Relaxed structures from a DFT study of the asymmetric 26.5° grain boundary (7 -12 4)/(-13 -6 2) (Σ19) in L12 Al3Sc

They can include metastable forms and reference structures, such as a clean host or a free molecule. Learned potentials proposed many of the starting structures, and made any amorphous part.

A form of the boundary (333 Al and 111 Sc atoms), relaxed in r2SCAN:
444
Lattice="12.923 0 -0.0037 1.2923 18.6826 0.0042 6.2181 -2.0828 32.4232" pbc="T T T"
Al 0 0 0
Al 6.461 0 0
Sc 3.23 6.926 0.135
Al 9.685 6.926 0.136
Al 6.466 13.85 0.293
Al 12.93 13.85 0.277
Al 1.93 2.111 0.439
Sc 8.404 2.107 0.424
Al 5.175 9.029 0.563
Al 11.628 9.025 0.562
Sc 1.946 15.948 0.693
Al 8.396 15.941 0.709
Al 3.874 4.211 0.863
Al 10.333 4.204 0.863
Sc 7.11 11.129 1.008
Al 13.58 11.129 0.995
Al 3.872 18.057 1.131
Al 10.339 18.053 1.122
Al 5.814 6.3 1.267
Sc 12.267 6.298 1.268
Al 2.593 13.228 1.428
Al 9.047 13.221 1.436
Sc 4.524 1.48 1.539
Al 10.982 1.491 1.569
Al 1.294 8.395 1.688
Al 7.755 8.402 1.699
Sc 10.985 15.317 1.825
Al 4.526 15.323 1.851
Al 6.462 3.592 1.978
Al 12.914 3.584 1.999
Sc 3.25 10.502 2.135
Al 9.698 10.504 2.136
Al 6.451 17.418 2.248
Al 12.921 17.426 2.251
Al 1.938 5.68 2.421
Sc 8.403 5.682 2.417
Al 11.635 12.594 2.546
Al 5.179 12.602 2.594
Sc 0.629 0.863 2.71
Al 7.109 0.863 2.671
Al 3.887 7.768 2.812
Al 10.339 7.767 2.83
Sc 7.104 14.694 3.008
Al 13.581 14.697 2.962
Al 2.575 2.961 3.134
Al 9.041 2.965 3.146
Al 5.838 9.896 3.262
Sc 12.287 9.862 3.252
Al 2.583 16.801 3.371
Al 9.043 16.794 3.364
Al 10.978 5.044 3.591
Sc 4.515 5.062 3.588
Al 7.755 11.977 3.726
Al 14.248 11.977 3.694
Al 3.218 0.232 3.785
Sc 9.681 0.227 3.795
Al 6.462 7.148 3.957
Al 12.913 7.121 3.95
Sc 3.238 14.094 4.146
Al 9.702 14.069 4.136
Al 5.154 2.332 4.195
Al 11.591 2.364 4.301
Al 1.958 9.219 4.361
Sc 8.408 9.245 4.406
Al 5.16 16.167 4.539
Al 11.613 16.161 4.502
Sc 13.57 4.431 4.69
Al 7.112 4.462 4.667
Al 10.359 11.342 4.849
Al 3.919 11.374 4.89
Sc 7.101 18.277 4.89
Al 13.531 18.305 4.935
Al 2.59 6.525 5.136
Al 9.064 6.512 5.153
Sc 12.303 13.451 5.205
Al 1.254 1.744 5.423
Al 7.772 1.714 5.398
Sc 4.547 8.626 5.445
Al 5.78 13.465 5.392
Al 10.975 8.578 5.511
Al 14.215 15.564 5.647
Al 7.759 15.55 5.702
Al 3.185 3.863 5.934
Al 12.937 10.714 5.878
Sc 9.608 3.856 5.98
Al 6.47 10.733 6.017
Al 9.671 17.638 6.011
Sc 3.182 17.665 6.001
Al 11.683 5.844 6.295
Al 3.821 1.087 6.43
Al 5.081 5.978 6.422
Sc 8.428 12.855 6.415
Al 10.344 1.16 6.54
Al 14.939 12.867 6.471
Al 7.108 7.973 6.607
Sc 13.541 7.988 6.579
Sc 5.779 3.239 6.754
Al 2.707 9.95 7.018
Al 10.4 14.853 7.023
Al 3.797 14.966 7.1
Al 5.765 17.028 7.117
Sc 12.199 17.049 7.108
Al 12.146 3.27 7.241
Al 9.047 10.105 7.164
Al 6.455 0.505 7.474
Al 14.311 5.321 7.465
Al 12.84 0.496 7.604
Al 7.569 5.393 7.596
Al 11.065 12.181 7.557
Sc 4.502 12.116 7.834
Al 13.029 14.352 7.835
Sc 9.793 7.282 7.853
Al 3.231 7.304 8.021
Al 11.556 9.535 8.016
Al 6.434 14.4 8.078
Sc 1.845 2.565 8.169
Al 5.203 9.211 8.182
Sc 8.415 16.498 8.298
Al 14.776 16.557 8.429
Al 8.969 0.016 8.524
Sc 13.77 11.227 8.481
Al 2.544 -0.211 8.627
Al 7.307 11.636 8.637
Al 4.757 1.819 8.882
Sc 7.643 2.825 9.069
Al 7.252 7.925 9.234
Al 10.235 4.187 9.293
Sc 3.897 4.559 9.338
Al 13.543 8.298 9.334
Al 8.912 13.845 9.506
Al 11.239 -0.539 9.644
Al 6.005 17.686 9.668
Al 3.051 9.679 9.765
Al 9.527 9.324 9.906
Al 12.493 13.034 9.915
Sc 15.283 14.135 9.893
Sc 12.75 5.532 9.968
Al 6.945 0.28 10.241
Al 13.513 0.668 10.206
Al 6.466 5.368 10.221
Sc 11.338 15.538 10.334
Al 5.712 10.599 10.435
Al 5.133 15.106 10.502
Al 9.684 1.637 10.631
Al 12.006 10.488 10.553
Al 3.048 1.694 10.74
Al 15.336 6.651 10.724
Sc 8.978 6.566 10.867
Al 12.185 2.862 11.043
Sc 5.02 7.808 11.14
Al 8.264 11.558 11.059
Al 14.64 11.665 11.113
Al 14.078 16.486 11.134
Al 5.686 2.787 11.235
Al 11.492 7.82 11.29
Sc 7.718 16.324 11.274
Al 14.735 3.983 11.543
Al 4.364 12.678 11.483
Al 10.65 12.785 11.634
Sc 3.786 17.578 11.6
Al 8.316 3.912 11.695
Al 10.218 17.709 11.726
Al 7.599 8.942 11.95
Sc 14.086 8.99 11.989
Al 6.919 13.758 12.112
Al 4.392 5.15 12.225
Al 13.391 13.993 12.197
Al 5.038 0.127 12.256
Sc 11.549 0.181 12.299
Al 10.93 5.124 12.267
Al 3.739 10.123 12.534
Sc 10.165 10.094 12.637
Al 16.034 15.006 12.633
Sc 7.638 1.325 12.814
Al 14.125 1.331 12.802
Al 13.45 6.302 12.847
Al 9.61 15.042 12.766
Al 6.964 6.293 12.88
Sc 6.305 11.218 13.2
Al 12.749 11.286 13.167
Al 12.125 16.221 13.243
Al 10.257 2.506 13.311
Al 5.689 16.162 13.258
Sc 3.756 2.506 13.359
Al 16.036 7.458 13.424
Al 9.577 7.449 13.507
Sc 15.349 12.424 13.731
Al 8.879 12.399 13.774
Al 14.763 17.345 13.78
Al 6.341 3.667 13.875
Sc 12.838 3.666 13.859
Al 8.277 17.36 13.854
Al 5.656 8.594 14.035
Al 12.154 8.614 14.09
Al 5.025 13.553 14.239
Al 3.113 -0.164 14.349
Sc 11.476 13.58 14.332
Al 9.569 -0.141 14.379
Sc 8.936 4.808 14.412
Al 15.385 4.849 14.389
Al 8.248 9.763 14.7
Al 14.729 9.787 14.688
Sc 7.608 14.719 14.84
Al 14.079 14.746 14.835
Al 5.688 1.006 14.924
Al 12.183 1.035 14.915
Sc 5.029 5.978 15.017
Al 11.528 5.98 15.009
Al 4.375 10.939 15.274
Al 10.843 10.947 15.303
Al 10.204 15.902 15.395
Sc 16.664 15.88 15.365
Al 8.291 2.18 15.457
Al 14.757 2.203 15.468
Al 7.621 7.13 15.615
Sc 14.112 7.15 15.622
Al 6.955 12.091 15.867
Al 13.425 12.096 15.854
Al 6.318 17.056 15.95
Sc 12.803 17.069 15.924
Al 10.883 3.349 15.989
Al 4.409 3.351 16.024
Sc 10.212 8.304 16.213
Al 16.674 8.304 16.209
Al 9.541 13.259 16.436
Al 16.015 13.257 16.402
Sc 7.621 -0.461 16.501
Al 14.107 -0.448 16.476
Al 6.999 4.511 16.571
Al 13.469 4.517 16.558
Sc 6.312 9.458 16.804
Al 12.803 9.477 16.81
Al 10.22 0.706 17.031
Al 5.667 14.405 16.958
Al 12.133 14.428 16.968
Sc 3.76 0.728 17.06
Al 9.581 5.66 17.122
Al 16.049 5.669 17.151
Al 8.897 10.628 17.416
Sc 15.395 10.63 17.409
Al 8.241 15.573 17.51
Al 14.737 15.602 17.501
Al 6.345 1.862 17.59
Sc 12.816 1.888 17.586
Al 5.695 6.821 17.738
Al 12.176 6.845 17.725
Al 5.039 11.759 18.037
Sc 11.488 11.799 18.014
Al 10.855 16.749 18.047
Sc 8.948 3.028 18.094
Al 17.312 16.772 18.077
Al 15.399 3.054 18.186
Al 8.27 7.994 18.336
Al 14.768 8.014 18.39
Al 12.147 -0.752 18.571
Al 5.661 -0.738 18.645
Sc 7.586 12.942 18.566
Al 14.083 12.941 18.551
Sc 5.075 4.184 18.694
Al 11.545 4.209 18.652
Al 10.847 9.159 18.919
Al 4.388 9.149 19.001
Al 10.167 14.101 19.114
Sc 16.668 14.101 19.066
Al 8.299 0.387 19.183
Al 14.736 0.446 19.167
Sc 14.119 5.39 19.226
Al 7.675 5.322 19.259
Al 13.46 10.315 19.545
Al 6.974 10.306 19.578
Al 6.299 15.277 19.623
Sc 12.787 15.282 19.611
Al 10.814 1.566 19.659
Al 4.39 1.602 19.793
Sc 10.259 6.513 19.788
Al 16.685 6.485 19.891
Sc 8.875 16.427 20.126
Al 7.034 2.615 20.228
Al 9.494 11.484 20.159
Al 16.032 11.458 20.201
Al 15.386 16.48 20.17
Al 13.505 2.85 20.314
Sc 6.338 7.618 20.436
Al 12.825 7.665 20.475
Al 10.206 -1.101 20.7
Al 12.108 12.696 20.731
Sc 16.639 -0.97 20.826
Al 9.774 3.822 20.792
Al 16.06 3.929 20.943
Al 5.689 12.624 20.882
Al 8.932 8.788 21.135
Sc 12.706 0.284 21.152
Al 14.738 13.821 21.19
Al 6.346 0.122 21.292
Al 5.784 4.942 21.312
Sc 15.404 8.8 21.285
Al 12.16 5.05 21.366
Al 8.239 13.746 21.383
Sc 11.446 10.041 21.559
Al 5.088 9.956 21.702
Al 17.376 14.914 21.685
Al 10.741 14.971 21.794
Al 15.291 1.502 21.924
Al 8.418 6.12 21.872
Al 14.712 6.009 21.99
Sc 9.086 1.07 22.091
Al 13.958 11.24 22.204
Al 6.911 15.939 22.22
Al 13.479 16.328 22.185
Sc 5.141 2.472 22.533
Al 7.931 3.574 22.511
Al 10.897 7.284 22.52
Sc 7.674 11.076 22.458
Al 17.373 6.929 22.66
Al 14.419 -1.079 22.758
Al 9.185 17.147 22.782
Al 11.512 2.762 22.92
Al 6.882 8.31 23.091
Sc 16.527 12.048 23.088
Al 10.189 12.42 23.132
Al 13.172 8.682 23.192
Sc 12.781 13.783 23.356
Al 15.667 14.789 23.544
Al 13.117 4.972 23.788
Al 17.88 16.818 23.799
Sc 6.654 5.381 23.944
Al 11.455 16.591 23.902
Al 5.648 0.051 23.997
Sc 12.009 0.11 24.128
Al 15.221 7.396 24.244
Al 13.99 2.207 24.347
Sc 18.579 14.042 24.256
Al 8.868 7.073 24.41
Al 17.193 9.304 24.404
Al 7.395 2.256 24.591
Sc 15.923 4.492 24.592
Sc 10.631 9.325 24.572
Al 12.855 11.215 24.83
Al 7.585 16.111 24.822
Al 9.359 4.427 24.869
Al 6.113 11.286 24.96
Al 13.969 16.102 24.952
Al 8.278 13.338 25.185
Sc 8.226 -0.441 25.318
Al 14.66 -0.42 25.308
Al 16.627 1.642 25.325
Al 11.378 6.503 25.261
Al 10.024 1.755 25.402
Al 17.718 6.658 25.407
Sc 14.645 13.369 25.671
Sc 6.883 8.62 25.847
Al 13.316 8.635 25.819
Al 10.08 15.448 25.885
Al 5.485 3.741 25.954
Sc 11.996 3.753 26.01
Al 15.343 10.63 26.003
Al 16.603 15.521 25.996
Al 8.741 10.764 26.13
Sc 17.242 -1.057 26.425
Al 10.753 -1.03 26.414
Al 13.955 5.875 26.409
Sc 10.816 12.752 26.445
Al 7.487 5.894 26.548
Al 17.239 12.745 26.491
Al 12.665 1.058 26.723
Al 6.209 1.044 26.779
Al 9.449 8.029 26.915
Al 14.644 3.143 27.034
Sc 15.877 7.982 26.981
Al 12.652 14.894 27.028
Al 19.17 14.864 27.003
Sc 8.121 3.157 27.22
Al 11.36 10.096 27.272
Al 17.835 10.082 27.29
Al 6.893 -1.697 27.49
Sc 13.323 -1.669 27.535
Al 16.505 5.234 27.535
Al 10.066 5.266 27.577
Sc 6.854 12.177 27.736
Al 13.312 12.145 27.758
Al 8.811 0.447 27.923
Al 15.264 0.441 27.886
Sc 12.016 7.363 28.019
Al 18.466 7.389 28.064
Al 8.833 14.244 28.125
Al 15.27 14.276 28.231
Al 10.722 2.539 28.29
Sc 17.186 2.513 28.279
Al 7.511 9.486 28.475
Al 13.962 9.459 28.469
Sc 10.743 16.381 28.631
Al 17.206 16.376 28.641
Al 6.177 4.63 28.732
Al 12.669 4.631 28.7
Sc 15.909 11.546 28.837
Al 9.447 11.564 28.835
Al 11.381 -0.186 29.061
Al 17.841 -0.194 29.055
Sc 8.137 6.746 29.174
Al 14.586 6.712 29.164
Al 11.384 13.643 29.279
Al 17.849 13.647 29.292
Sc 13.321 1.914 29.417
Al 6.843 1.911 29.464
Al 10.085 8.841 29.595
Al 16.537 8.84 29.614
Sc 19.795 15.745 29.715
Al 15.245 4.006 29.832
Al 13.315 15.745 29.754
Al 8.789 4.014 29.88
Sc 12.021 10.926 30.008
Al 18.487 10.928 30.005
Al 7.503 -0.818 30.175
Al 13.973 -0.81 30.178
Al 10.726 6.104 30.289
Sc 17.174 6.106 30.29
Al 7.51 13.024 30.427
Al 13.962 13.016 30.447
Sc 9.439 1.29 30.601
Al 15.898 1.285 30.574
Al 12.669 8.206 30.727
Al 19.13 8.213 30.738
Al 9.442 15.117 30.857
Sc 15.9 15.128 30.886
Al 11.377 3.387 30.99
Al 17.831 3.38 30.998
Sc 8.157 10.31 31.158
Al 14.61 10.307 31.158
Al 10.085 -1.446 31.304
Al 16.552 -1.449 31.295
Al 6.844 5.479 31.431
Sc 13.314 5.479 31.417
Al 10.091 12.404 31.562
Al 16.55 12.396 31.562
Al 12.028 0.666 31.717
Sc 18.479 0.66 31.733
Al 8.797 7.583 31.863
Al 15.249 7.579 31.862
Sc 12.021 14.501 32.002
Al 18.494 14.497 31.986
Al 7.494 2.758 32.149
Al 13.958 2.758 32.133
Al 10.739 9.682 32.289
Sc 17.194 9.682 32.291

A form of the boundary (315 Al and 105 Sc atoms), relaxed in r2SCAN:
420
Lattice="12.923 0 -0.0034 1.2923 18.6826 0.013 0.8249 7.6151 30.6876" pbc="T T T"
Al 3.871 16.272 0.141
Al 10.341 16.272 0.119
Sc 5.811 4.504 0.283
Al 12.276 4.507 0.279
Al 9.053 11.447 0.427
Al 2.586 11.457 0.448
Al 5.812 18.377 0.575
Sc 12.289 18.365 0.565
Al 1.281 6.603 0.685
Al 7.752 6.6 0.673
Sc 4.523 13.557 0.893
Al 11.006 13.558 0.852
Al 6.459 1.784 0.992
Al 12.922 1.785 1.016
Al 3.225 8.724 1.126
Sc 9.694 8.707 1.119
Al 6.462 15.645 1.275
Al 12.933 15.64 1.26
Sc 1.935 3.887 1.441
Al 8.403 3.879 1.406
Al 5.17 10.834 1.581
Al 11.65 10.82 1.568
Sc 8.397 17.739 1.699
Al 1.945 17.753 1.698
Al 3.866 5.99 1.824
Al 10.336 5.966 1.81
Al 7.116 12.928 2.016
Al 2.583 1.162 2.143
Al 9.057 1.163 2.12
Sc 13.573 12.94 2.051
Sc 5.806 8.082 2.234
Al 12.276 8.077 2.232
Al 2.582 15.023 2.429
Al 9.034 15.008 2.399
Al 4.521 3.263 2.57
Sc 10.985 3.259 2.573
Al 1.287 10.209 2.702
Al 7.75 10.214 2.667
Sc 4.522 17.119 2.84
Al 10.986 17.097 2.811
Al 6.437 5.34 2.955
Al 12.913 5.342 2.981
Sc 9.738 12.316 3.068
Al 3.246 12.342 3.163
Al 8.391 7.431 3.336
Al 6.466 19.215 3.3
Al 12.937 19.227 3.307
Sc 1.921 7.455 3.384
Al 5.196 14.399 3.629
Al 11.636 14.405 3.605
Sc 7.093 2.627 3.67
Al 0.63 2.628 3.761
Al 3.885 9.595 3.79
Al 10.358 9.588 3.787
Sc 13.567 16.5 3.915
Al 7.085 16.462 3.95
Al 9.03 4.685 4.132
Al 2.573 4.744 4.154
Al 9.041 18.605 4.335
Sc 5.795 11.711 4.37
Al 12.287 11.741 4.403
Al 2.577 18.596 4.437
Al 4.503 6.845 4.504
Sc 10.959 6.808 4.471
Al 7.812 13.743 4.74
Sc 3.25 2.049 4.818
Al 9.707 2.011 4.844
Al 6.416 8.947 4.857
Al 12.887 8.956 4.916
Al 1.215 13.855 4.961
Sc 9.627 15.877 5.038
Al 3.223 15.864 5.062
Al 8.453 11.129 5.247
Sc 2.001 11.128 5.334
Al 11.621 4.065 5.352
Al 5.17 4.089 5.482
Al 11.653 17.874 5.474
Al 0.561 6.191 5.645
Sc 7.068 6.203 5.563
Al 5.135 17.997 5.572
Al 9.043 8.264 5.94
Al 10.404 13.181 5.878
Al 2.573 8.412 5.987
Al 3.79 13.284 6.117
Al 7.074 20.122 6.105
Sc 13.526 20.003 6.187
Sc 5.918 15.23 6.339
Al 1.306 3.501 6.439
Al 7.726 3.46 6.387
Sc 10.838 10.397 6.541
Al 12.198 15.22 6.501
Al 7.645 17.502 6.45
Al 4.507 10.359 6.6
Al 1.252 17.138 6.636
Sc 3.149 5.75 6.771
Al 9.576 5.504 6.867
Sc 9.765 19.315 6.949
Al 3.425 19.508 7.041
Al 11.454 7.605 7.172
Al 5.186 7.704 7.162
Sc 7.269 9.85 7.312
Al 0.747 9.781 7.35
Al 10.122 2.916 7.621
Al 3.309 15.947 7.675
Al 9.591 16.298 7.774
Al 5.99 12.374 7.878
Sc 12.744 12.503 7.864
Al 3.645 3.172 8.037
Al 0.842 7.245 8.148
Al 7.575 7.165 8.083
Sc 12.261 4.81 8.151
Al 12.003 17.688 8.193
Al 5.541 17.365 8.317
Sc 8.725 13.51 8.364
Al 2.465 13.364 8.622
Sc 6.094 4.82 8.727
Al 3.023 8.528 8.672
Al 9.522 8.853 8.668
Al 1.712 18.666 8.83
Al 8.045 18.502 8.952
Al 5.411 9.757 9.239
Al 11.981 9.845 9.22
Al 11.343 14.673 9.182
Sc 4.962 14.636 9.355
Al 4.297 19.611 9.487
Al 10.687 19.75 9.525
Al 8.977 5.661 9.605
Al 1.737 10.891 9.648
Sc 13.964 15.856 9.578
Sc 2.475 5.741 9.692
Al 8.126 10.965 9.687
Al 7.511 15.856 9.671
Al 13.248 20.873 9.737
Al 6.852 20.797 9.83
Al 4.96 7.073 10.134
Sc 11.419 7.155 10.14
Al 10.721 12.083 10.096
Al 4.242 12.026 10.219
Al 1.547 3.172 10.36
Al 3.614 17.003 10.369
Sc 10.11 17.035 10.4
Al 8.134 3.287 10.451
Al 1.077 8.246 10.696
Sc 7.553 8.251 10.682
Al 13.329 13.212 10.69
Al 6.898 13.222 10.768
Al 12.683 18.227 10.882
Al 10.825 4.392 10.992
Sc 6.208 18.152 11.021
Al 4.366 4.382 11.105
Sc 3.615 9.398 11.325
Al 10.107 9.435 11.307
Al 2.963 14.355 11.34
Al 9.445 14.367 11.299
Al 8.789 19.334 11.549
Al 6.872 5.577 11.622
Al 13.304 5.552 11.583
Sc 2.319 19.302 11.57
Al 6.221 10.582 11.838
Sc 12.691 10.585 11.841
Al 5.592 15.523 11.948
Al 12.049 15.516 11.851
Al 4.922 20.482 12.081
Sc 11.375 20.491 12.133
Al 9.472 6.741 12.223
Al 3.014 6.746 12.262
Al 2.343 11.745 12.361
Sc 8.811 11.747 12.358
Al 1.67 16.668 12.442
Al 8.163 16.672 12.502
Al 13.967 21.634 12.626
Sc 7.514 21.632 12.665
Al 5.592 7.923 12.809
Al 12.052 7.925 12.813
Sc 4.931 12.905 12.938
Al 11.389 12.925 12.854
Al 4.272 17.844 13.088
Al 10.752 17.848 13.069
Sc 2.331 4.115 13.164
Al 8.808 4.143 13.164
Al 1.7 9.097 13.398
Al 8.169 9.1 13.373
Sc 13.964 14.045 13.46
Al 7.524 14.053 13.481
Al 13.323 19.02 13.635
Al 6.855 19.013 13.665
Al 4.941 5.283 13.766
Sc 11.399 5.282 13.777
Al 10.752 10.278 13.941
Al 4.293 10.27 13.961
Al 3.623 15.21 14.048
Sc 10.107 15.213 14.042
Al 2.983 20.182 14.214
Al 9.441 20.178 14.222
Al 1.055 6.442 14.347
Sc 7.527 6.455 14.343
Al 6.869 11.422 14.502
Al 13.336 11.433 14.507
Sc 6.216 16.364 14.621
Al 12.684 16.366 14.6
Al 5.567 21.339 14.778
Al 12.039 21.355 14.79
Sc 3.641 7.617 14.933
Al 10.11 7.62 14.913
Al 2.987 12.582 15.072
Al 9.459 12.586 15.052
Sc 2.333 17.534 15.177
Al 8.802 17.533 15.191
Al 6.87 3.819 15.341
Al 13.331 3.819 15.338
Al 6.23 8.787 15.491
Sc 12.699 8.786 15.505
Al 5.573 13.734 15.631
Al 12.045 13.737 15.61
Sc 11.391 18.703 15.749
Al 4.922 18.7 15.769
Al 2.993 4.965 15.892
Al 9.465 4.981 15.905
Al 2.348 9.954 16.083
Sc 8.816 9.956 16.062
Al 1.697 14.887 16.175
Al 8.163 14.897 16.181
Sc 7.505 19.865 16.34
Al 13.977 19.878 16.335
Al 5.591 6.142 16.46
Al 12.049 6.138 16.469
Sc 4.925 11.107 16.64
Al 11.41 11.11 16.634
Al 4.28 16.041 16.742
Al 10.74 16.05 16.722
Sc 3.634 21.037 16.906
Al 10.091 21.036 16.916
Al 1.71 7.3 17.048
Al 8.177 7.306 17.017
Sc 1.068 12.275 17.222
Al 7.508 12.267 17.201
Al 6.863 17.22 17.31
Al 13.333 17.223 17.284
Al 6.224 22.176 17.518
Sc 12.701 22.205 17.518
Al 4.28 8.472 17.613
Al 10.76 8.475 17.594
Sc 10.102 13.414 17.744
Al 3.643 13.394 17.829
Al 2.98 18.394 17.87
Al 9.44 18.397 17.873
Sc 7.518 4.688 18.017
Al 1.065 4.685 18.056
Al 6.869 9.647 18.181
Al 13.362 9.651 18.24
Sc 6.221 14.573 18.325
Al 12.689 14.575 18.321
Al 12.018 19.574 18.42
Sc 3.657 5.829 18.549
Al 5.56 19.579 18.459
Al 10.11 5.838 18.602
Al 9.441 10.797 18.735
Al 2.984 10.804 18.831
Sc 2.341 15.735 18.842
Al 8.812 15.738 18.845
Al 6.244 6.985 19.134
Sc 12.713 7.018 19.112
Al 8.16 20.742 19.061
Al 1.728 20.767 19.099
Al 12.069 11.965 19.342
Al 5.587 11.953 19.384
Al 4.925 16.884 19.375
Sc 11.417 16.921 19.357
Al 10.666 21.938 19.578
Sc 8.825 8.168 19.661
Al 4.207 21.928 19.691
Al 2.349 8.092 19.8
Al 8.134 13.098 19.915
Al 1.703 13.108 19.993
Sc 7.479 18.069 20.001
Al 13.955 18.074 19.986
Al 6.898 23.033 20.231
Sc 4.922 9.285 20.282
Al 11.418 9.317 20.313
Al 13.485 23.148 20.322
Al 10.79 14.293 20.463
Sc 3.613 19.165 20.542
Al 10.073 19.246 20.548
Al 4.311 14.237 20.586
Al 1.784 5.446 20.945
Al 8.18 5.522 20.852
Al 7.521 10.464 21.012
Al 6.906 15.354 20.996
Al 13.295 15.428 21.034
Sc 12.558 20.579 20.99
Sc 1.068 10.463 21.105
Al 6.055 20.659 21.077
Al 4.345 6.569 21.158
Al 10.735 6.709 21.195
Sc 10.071 11.684 21.327
Al 9.621 16.562 21.444
Al 3.689 11.647 21.501
Al 3.051 16.474 21.462
Al 6.987 7.818 21.73
Al 13.32 7.654 21.852
Al 5.51 17.467 22.015
Al 12.01 17.791 22.01
Sc 8.938 21.499 21.955
Al 12.567 12.955 22.06
Sc 6.307 12.809 22.318
Al 9.491 8.954 22.365
Al 3.029 8.632 22.49
Al 14.191 19.074 22.534
Sc 2.772 21.509 22.531
Al 7.457 19.155 22.6
Al 11.387 23.147 22.646
Sc 2.288 13.816 22.819
Al 9.042 13.945 22.804
Al 5.441 10.022 22.908
Al 11.723 10.373 23.007
Al 4.91 23.404 23.062
Al 14.285 16.538 23.332
Sc 7.764 16.469 23.371
Al 9.846 18.615 23.521
Al 3.578 18.715 23.51
Al 11.607 6.812 23.641
Sc 5.267 7.005 23.733
Al 5.456 20.815 23.815
Sc 11.883 20.57 23.911
Al 13.78 9.182 24.047
Sc 4.194 15.922 24.141
Al 10.525 15.961 24.082
Al 7.387 8.817 24.232
Al 2.834 11.1 24.182
Al 13.726 22.819 24.244
Sc 9.114 11.089 24.343
Al 7.306 22.86 24.295
Sc 1.506 6.316 24.495
Al 7.958 6.198 24.577
Al 11.242 13.036 24.566
Al 12.459 17.908 24.695
Al 5.989 18.055 24.742
Al 4.628 13.139 24.804
Al 14.471 20.128 25.037
Al 9.898 8.323 25.11
Sc 7.964 20.116 25.12
Al 3.379 8.446 25.208
Al 9.863 22.23 25.201
Sc 13.031 15.191 25.348
Al 3.412 22.254 25.33
Al 6.579 15.191 25.435
Sc 5.405 10.443 25.644
Al 11.809 10.456 25.62
Al 13.818 12.465 25.722
Al 2.145 17.364 25.766
Al 8.616 17.372 25.825
Al 5.325 24.308 25.838
Al 7.22 12.577 25.942
Sc 11.782 24.27 25.864
Al 12.455 7.724 26.245
Sc 4.073 19.512 26.211
Al 10.529 19.475 26.178
Al 5.991 7.714 26.348
Al 2.745 14.579 26.28
Sc 9.237 14.609 26.312
Al 6.002 21.634 26.55
Al 12.459 21.576 26.528
Al 7.947 9.858 26.732
Sc 1.465 9.82 26.768
Al 4.674 16.731 26.895
Al 11.147 16.725 26.892
Al 14.403 23.691 26.921
Sc 7.939 23.692 27.013
Al 3.396 11.915 27.078
Al 9.836 11.921 27.053
Al 6.641 18.889 27.347
Sc 13.111 18.864 27.299
Al 2.095 7.093 27.375
Al 8.566 7.105 27.383
Al 11.786 13.978 27.519
Sc 5.294 14.004 27.614
Al 2.119 20.977 27.702
Al 8.596 20.98 27.727
Sc 10.51 9.201 27.842
Al 4.046 9.223 27.872
Al 7.282 16.106 28.015
Al 13.745 16.11 27.98
Sc 4.048 23.06 28.109
Al 10.511 23.057 28.112
Al 5.998 11.312 28.284
Al 12.451 11.296 28.254
Sc 9.227 18.237 28.449
Al 2.756 18.242 28.45
Al 12.449 25.158 28.539
Sc 1.459 13.38 28.631
Al 5.975 25.157 28.563
Al 7.916 13.392 28.666
Al 11.166 20.33 28.858
Al 4.696 20.353 28.872
Sc 6.635 8.58 28.983
Al 13.087 8.566 28.984
Al 3.383 15.5 29.114
Al 9.862 15.486 29.101
Sc 13.098 22.433 29.241
Al 6.629 22.441 29.276
Al 2.099 10.679 29.423
Al 8.57 10.674 29.407
Sc 5.338 17.613 29.564
Al 11.807 17.596 29.557
Al 2.11 24.534 29.666
Al 8.574 24.536 29.69
Al 4.026 12.762 29.831
Sc 10.509 12.762 29.79
Al 7.281 19.719 30.009
Al 13.751 19.716 29.997
Al 9.22 7.942 30.107
Sc 2.744 7.954 30.118
Al 12.446 14.862 30.234
Al 5.979 14.873 30.255
Al 2.756 21.813 30.403
Sc 9.222 21.815 30.4
Al 11.161 10.048 30.542
Al 4.691 10.047 30.564
Sc 1.471 16.956 30.688
Al 7.933 16.956 30.688
